Relaxed structures: Al0.9375Ga0.0625As0.625P0.375/Al0.5Ga0.5As0.375P0.625 on GaP(001)

Each layer is strained to the substrate's lattice, and an alloy is one quasirandom cell.

Bulk Al0.9375Ga0.0625As0.625P0.375, strained in its (001) plane (15 Al, 10 As, 1 Ga and 6 P atoms), relaxed in r2SCAN+rVV10:
32
Lattice="7.6863 0 0 0 7.6863 0 0 0 11.4608" pbc="T T T"
Al 3.842 0.001 0.643
Al 0.002 0.048 0.689
Al 3.842 3.842 0.717
Al 0.002 3.796 0.764
As 1.938 0.015 2.127
As 5.75 0.014 2.125
P 1.937 3.827 2.124
P 5.75 3.828 2.122
Al 1.923 5.721 3.522
Al 5.763 5.721 3.521
Al 1.969 1.965 3.568
Al 5.718 1.964 3.567
As 0.001 1.933 4.99
P 3.843 1.934 4.991
As 0 5.753 4.989
As 3.843 5.753 4.991
Al 3.843 0.046 6.406
Al 3.844 3.798 6.421
Al 7.685 0 6.452
Al 7.685 3.843 6.467
As 1.937 0.02 7.905
As 5.749 0.016 7.905
As 1.937 3.821 7.904
As 5.749 3.828 7.904
Ga 1.969 5.757 9.348
Al 5.716 5.759 9.347
Al 1.924 1.928 9.4
Al 5.763 1.929 9.394
P 0 1.941 10.768
P 3.844 1.94 10.769
P 3.845 5.747 10.768
As 7.684 5.747 10.769

Bulk Al0.5Ga0.5As0.375P0.625, strained in its (001) plane (8 Al, 6 As, 8 Ga and 10 P atoms), relaxed in r2SCAN+rVV10:
32
Lattice="7.6863 0 0 0 7.6863 0 0 0 11.2204" pbc="T T T"
Al 0.05 3.845 0.745
Ga 3.793 3.886 0.705
Al 3.844 7.641 0.749
Al 7.684 7.683 0.785
P 1.931 3.848 2.139
As 5.756 3.849 2.137
P 1.931 7.678 2.143
P 5.755 7.681 2.138
Al 1.93 1.927 3.513
Al 5.756 1.876 3.549
Ga 1.925 5.755 3.519
Al 5.763 5.811 3.553
P 0.009 1.919 4.901
P 3.835 1.915 4.904
P 0.009 5.772 4.896
P 3.835 5.773 4.9
Ga 3.879 3.847 6.257
Ga 7.649 3.855 6.266
Al 0.049 7.679 6.274
Ga 3.794 7.684 6.271
As 1.928 3.852 7.682
P 5.756 3.853 7.672
P 1.927 7.676 7.683
As 5.76 7.678 7.679
Ga 1.926 1.875 9.069
Al 5.762 1.966 9.072
Ga 5.721 5.723 9.11
Ga 1.965 5.81 9.106
As 0.003 1.912 10.527
As 3.841 1.909 10.531
As 0.005 5.773 10.525
P 3.837 5.774 10.526

A superlattice of the two layers (37 Al, 22 As, 11 Ga and 26 P atoms), relaxed in r2SCAN:
96
Lattice="7.6863 0 0 0 7.6863 0 0 0 34.0258" pbc="T T T"
Al 0.012 0.014 0.663
Al 0.003 3.828 0.73
Al 3.84 3.842 0.723
Al 3.831 7.685 0.659
As 1.925 0.01 2.134
As 5.761 0.008 2.112
P 1.926 3.832 2.117
P 5.76 3.832 2.11
Al 1.921 5.719 3.527
Al 5.765 5.722 3.519
Al 1.959 1.967 3.564
Al 5.728 1.962 3.555
P 3.845 1.935 4.978
As 7.685 1.933 4.995
As 3.845 5.753 4.992
As 7.684 5.752 4.995
Al 3.844 0.049 6.404
Al 3.844 3.795 6.419
Al 7.685 -0.001 6.457
Al 7.684 3.843 6.473
As 1.938 0.021 7.909
As 5.747 0.016 7.909
As 1.938 3.82 7.908
As 5.747 3.828 7.908
Al 1.924 1.928 9.41
Al 5.763 1.929 9.402
Ga 1.969 5.757 9.356
Al 5.717 5.758 9.354
P 3.846 1.94 10.781
P 7.684 1.942 10.779
P 3.847 5.746 10.779
As 7.682 5.747 10.782
Al 3.847 0 12.116
Al 7.684 0.05 12.166
Al 0.002 3.796 12.243
Al 3.844 3.842 12.195
As 1.94 0.017 13.594
As 5.747 0.015 13.612
P 1.938 3.825 13.604
P 5.75 3.825 13.607
Al 1.977 1.957 15.049
Al 1.921 5.728 14.991
Al 5.766 5.719 15.006
Al 5.71 1.965 15.064
As 0.009 1.924 16.465
P 3.835 1.927 16.491
As 0.008 5.761 16.468
As 3.836 5.768 16.467
Al 0.006 0.003 17.94
Al 3.836 0.04 17.913
Al 0.039 3.84 17.925
Ga 3.805 3.813 17.898
P 1.928 0.01 19.316
P 5.758 0.011 19.298
P 1.928 3.832 19.317
As 5.761 3.836 19.334
Al 1.92 1.926 20.709
Al 5.766 1.87 20.744
Ga 1.933 5.757 20.686
Al 5.757 5.819 20.718
P 0.009 1.917 22.104
P 3.835 1.913 22.089
P 0.009 5.777 22.065
P 3.837 5.777 22.079
Ga 3.878 3.849 23.442
Ga 7.649 3.864 23.455
Al 0.048 7.674 23.464
Ga 3.794 7.683 23.461
As 1.929 3.854 24.876
P 5.756 3.855 24.865
P 1.926 7.673 24.876
As 5.76 7.677 24.873
Ga 1.926 1.872 26.266
Al 5.763 1.966 26.269
Ga 5.721 5.723 26.309
Ga 1.966 5.812 26.307
As 0.002 1.908 27.729
As 3.843 1.906 27.735
As 0.005 5.776 27.728
P 3.838 5.777 27.73
Ga 3.789 3.888 29.128
Al 0.054 3.844 29.164
Al 3.849 7.639 29.184
Al 7.678 7.682 29.219
P 1.929 3.849 30.569
As 5.759 3.851 30.55
P 1.929 7.674 30.574
P 5.755 7.675 30.59
Al 1.934 1.924 31.94
Al 5.752 1.895 31.977
Ga 1.916 5.754 31.963
Al 5.768 5.788 32
P 0.01 1.936 33.324
P 3.833 1.933 33.344
P 3.834 5.75 33.35
P 0.008 5.75 33.364
